Relaxed point defects in In7As6Te2Na (P-4m2)

Each is one defect in a periodic cell, named by the atoms that it adds and removes. Nearby atoms may have rearranged, and its site needn't be the most stable one. Unless it was free, the lattice is the bulk crystal's, which may come from another functional.

In in place of one Na atom (As30In36Na4Te10, charge +2), relaxed in r2SCAN:
80
Lattice="8.7156 -4.3578 0 4.3578 8.7156 0 0 0 25.8782" pbc="T T T"
In 8.719 -0.002 -0.001
In 4.354 4.359 -0.001
As 4.357 -2.18 1.523
As 8.721 -2.18 1.522
As 4.363 2.176 1.518
As 8.71 2.181 1.518
As 4.352 6.537 1.522
In 6.541 -2.171 3.03
In 2.188 2.175 3.031
In 6.536 2.179 3.041
In 10.884 2.184 3.031
In 6.531 6.53 3.031
As 2.189 -0.007 4.56
As 6.551 0.002 4.576
As 10.893 0.001 4.56
As 6.52 4.358 4.576
As 10.882 4.367 4.559
In 8.714 -4.356 6.035
In 4.368 -0.012 6.069
In 8.734 0.004 6.083
In 4.337 4.358 6.083
In 8.702 4.374 6.069
As 4.356 -2.177 7.642
As 8.706 -2.206 7.61
As 4.325 2.163 7.601
As 8.744 2.199 7.602
As 4.364 6.568 7.61
In 6.535 2.181 9.038
In 6.553 -2.16 9.129
In 2.149 2.192 9.114
In 10.921 2.168 9.113
In 6.518 6.523 9.128
Te 6.396 0.034 10.816
Te 6.676 4.329 10.814
Te 10.893 0.002 10.851
Te 2.182 0.006 11.054
Te 10.887 4.353 11.055
Na 8.638 0.091 12.781
Na 4.434 4.253 12.778
In 4.356 8.71 12.94
Na 4.449 0.057 13.097
Na 8.619 4.277 13.096
Te 8.721 -2.178 14.821
Te 4.356 6.522 14.821
Te 8.717 6.525 15.03
Te 8.692 2.037 15.059
Te 4.386 2.303 15.055
In 6.532 -2.213 16.76
In 2.201 2.155 16.75
In 6.539 2.174 16.832
In 10.878 2.192 16.752
In 6.547 6.561 16.761
As 2.182 4.352 18.235
As 2.151 0.002 18.267
As 6.56 -0.035 18.271
As 10.927 4.346 18.266
As 6.517 4.382 18.271
In 4.364 -0.025 19.789
In 8.733 0.006 19.805
In 4.345 4.341 19.806
In 8.714 4.372 19.788
In 4.36 8.711 19.841
As 8.724 -2.171 21.316
As 4.36 2.158 21.298
As 8.715 2.19 21.296
As 4.351 6.52 21.316
As 8.717 6.532 21.312
In 6.541 -2.171 22.844
In 2.188 2.17 22.843
In 6.538 2.176 22.834
In 10.886 2.181 22.843
In 6.534 6.523 22.843
As 2.179 -0.009 24.353
As 6.54 0.003 24.357
As 6.535 4.35 24.357
As 2.179 4.355 24.351
As 10.895 4.361 24.352
In 4.357 -0.004 25.875
In 8.717 4.36 25.875
In 4.358 8.714 25.875

Te in place of one As atom (As59In70Na10Te21, charge +1), relaxed in r2SCAN:
160
Lattice="-13.0733 -4.3578 0 -4.3578 13.0733 0 0 0 -25.8782" pbc="T T T"
Te -13.072 -2.18 -24.365
As -8.675 -2.175 -24.388
As -8.722 2.191 -24.37
As -4.399 2.171 -24.387
As -13.059 6.542 -24.364
As -8.716 6.535 -24.366
As -4.373 6.529 -24.364
As -8.71 10.879 -24.37
As -13.08 2.218 -24.346
As -4.35 10.852 -24.346
In -10.886 2.192 -22.853
In -15.229 6.523 -22.855
In -2.203 6.545 -22.855
In -6.545 10.877 -22.854
In -6.565 2.177 -22.84
In -10.885 6.538 -22.846
In -6.546 6.531 -22.845
In -10.869 10.893 -22.84
In -10.693 -2.18 -22.707
In -2.382 2.175 -22.707
As -10.896 0.032 -21.307
As -6.538 -0.002 -21.328
As -2.18 -0.036 -21.307
As -15.252 4.355 -21.332
As -10.899 4.36 -21.333
As -6.543 4.354 -21.331
As -2.186 4.387 -21.307
As -15.246 8.681 -21.307
As -10.889 8.715 -21.332
As -6.532 8.709 -21.333
In -13.071 -4.356 -19.789
In -13.077 -0.005 -19.789
In -8.705 0.01 -19.792
In -4.372 -0.015 -19.791
In -13.073 4.36 -19.815
In -8.722 4.36 -19.814
In -4.38 4.368 -19.796
In -13.051 8.703 -19.796
In -8.71 8.711 -19.815
In -4.358 8.709 -19.814
As -13.074 -2.181 -18.292
As -8.713 -2.181 -18.305
As -13.075 2.184 -18.303
As -8.714 2.189 -18.295
As -4.362 2.178 -18.305
As -13.066 6.528 -18.293
As -8.716 6.536 -18.305
As -4.365 6.542 -18.292
As -8.718 10.88 -18.294
As -4.356 10.886 -18.303
In -10.89 -2.181 -16.787
In -10.897 2.178 -16.786
In -6.537 2.183 -16.779
In -2.184 2.178 -16.787
In -15.25 6.536 -16.787
In -10.888 6.532 -16.781
In -6.544 6.539 -16.781
In -2.181 6.536 -16.787
In -10.896 10.888 -16.779
In -6.535 10.893 -16.786
Te -10.898 -0.003 -15.056
Te -6.537 -0.001 -15.051
Te -2.176 0.001 -15.056
Te -15.252 4.356 -15.054
Te -2.178 4.357 -15.057
Te -15.254 8.715 -15.056
Te -10.894 4.352 -15.049
Te -6.536 4.361 -15.047
Te -10.897 8.711 -15.047
Te -6.537 8.719 -15.049
Na -13.075 -0.004 -12.936
Na -8.722 -0.004 -12.936
Na -4.352 0 -12.936
Na 0.001 0.001 -12.936
Na -13.075 4.353 -12.933
Na -8.717 4.354 -12.932
Na -4.352 4.356 -12.935
Na -13.08 8.716 -12.935
Na -8.715 8.716 -12.933
Na -4.356 8.716 -12.934
Te -13.073 -2.18 -10.82
Te -8.717 -2.179 -10.82
Te -13.072 2.174 -10.821
Te -8.715 2.174 -10.822
Te -4.355 2.178 -10.821
Te -13.076 6.536 -10.824
Te -8.715 6.536 -10.823
Te -4.355 6.536 -10.823
Te -8.716 10.895 -10.823
Te -4.359 10.896 -10.822
In -10.895 -2.18 -9.084
In -6.537 -2.179 -9.087
In -10.893 2.175 -9.086
In -6.536 2.177 -9.087
In -2.178 2.178 -9.085
In -15.254 6.538 -9.085
In -10.896 6.536 -9.089
In -6.535 6.536 -9.089
In -2.177 6.534 -9.085
In -6.538 10.897 -9.086
As -10.894 -0.002 -7.571
As -6.536 -0.001 -7.573
As -2.18 0 -7.571
As -15.252 4.357 -7.575
As -10.891 4.356 -7.578
As -6.533 4.358 -7.577
As -2.178 4.356 -7.57
As -15.251 8.716 -7.571
As -10.896 8.714 -7.577
As -6.54 8.716 -7.578
In -13.072 0.004 -6.068
In -8.714 0.001 -6.068
In -4.359 -0.002 -6.068
In -13.069 4.356 -6.075
In -8.712 4.364 -6.074
In -4.358 4.356 -6.068
In -13.071 8.716 -6.069
In -8.718 8.708 -6.073
In -4.362 8.716 -6.075
In -4.358 13.067 -6.069
As -13.073 -2.18 -4.563
As -8.708 -2.178 -4.551
As -8.708 2.185 -4.561
As -4.364 2.177 -4.55
As -13.061 6.533 -4.559
As -8.715 6.536 -4.55
As -4.369 6.539 -4.559
As -8.721 10.887 -4.561
As -13.072 2.181 -4.549
As -4.357 10.891 -4.549
In -10.897 -2.178 -3.066
In -10.883 2.2 -3.059
In -2.175 2.175 -3.066
In -15.239 6.522 -3.062
In -2.19 6.548 -3.062
In -6.546 10.872 -3.058
In -6.541 2.178 -3.04
In -10.89 6.542 -3.04
In -6.54 6.53 -3.041
In -10.889 10.893 -3.042
As -10.863 0.005 -1.548
As -6.536 -0.002 -1.523
As -2.21 -0.007 -1.547
As -15.252 4.356 -1.526
As -10.896 4.363 -1.523
As -6.542 4.353 -1.521
As -2.213 4.356 -1.547
As -15.217 8.714 -1.547
As -10.888 8.719 -1.522
As -6.534 8.708 -1.523
In -13.074 0.2 -0.148
In -4.355 12.871 -0.148
In -8.705 0.021 -0.001
In -4.368 -0.024 0
In -13.073 4.383 -0.014
In -8.72 4.365 -0.009
In -4.374 4.366 -0.002
In -13.056 8.705 -0.003
In -8.71 8.705 -0.009
In -4.357 8.688 -0.015
